Relaxed crystal structures

NiSc7Br12 (R-3), relaxed in r2SCAN:
{"group": "R-3", "cell": {"a": 13.934, "c": 9.517}, "sites": [["Ni", "3a", 0, 0, 0], ["Sc", "3b", 0, 0, 0.5], ["Sc", "18f", 0.0444, 0.1605, 0.8536], ["Br", "18f", 0.023, 0.5854, 0.6597], ["Br", "18f", 0.0511, 0.179, 0.3348]]}

Tl3MnO6 (R-3), relaxed in r2SCAN:
{"group": "R-3", "cell": {"a": 9.23, "c": 11.074}, "sites": [["Tl", "18f", 0.0403, 0.2643, 0.2098], ["Mn", "3a", 0, 0, 0], ["Mn", "3b", 0, 0, 0.5], ["O", "18f", 0.0248, 0.1836, 0.8888], ["O", "18f", 0.0328, 0.1897, 0.4068]]}

Ce3VO6 (R-3), relaxed in r2SCAN:
{"group": "R-3", "cell": {"a": 9.922, "c": 10.573}, "sites": [["Ce", "18f", 0.0446, 0.2661, 0.1913], ["V", "3a", 0, 0, 0], ["V", "3b", 0, 0, 0.5], ["O", "18f", 0.0293, 0.19, 0.8926], ["O", "18f", 0.0356, 0.2063, 0.4008]]}

Nd3ScO6 (R-3), relaxed in r2SCAN:
{"group": "R-3", "cell": {"a": 9.827, "c": 11.278}, "sites": [["Nd", "18f", 0.0407, 0.267, 0.2049], ["Sc", "3a", 0, 0, 0], ["Sc", "3b", 0, 0, 0.5], ["O", "18f", 0.0275, 0.1827, 0.8846], ["O", "18f", 0.0286, 0.2043, 0.4051]]}
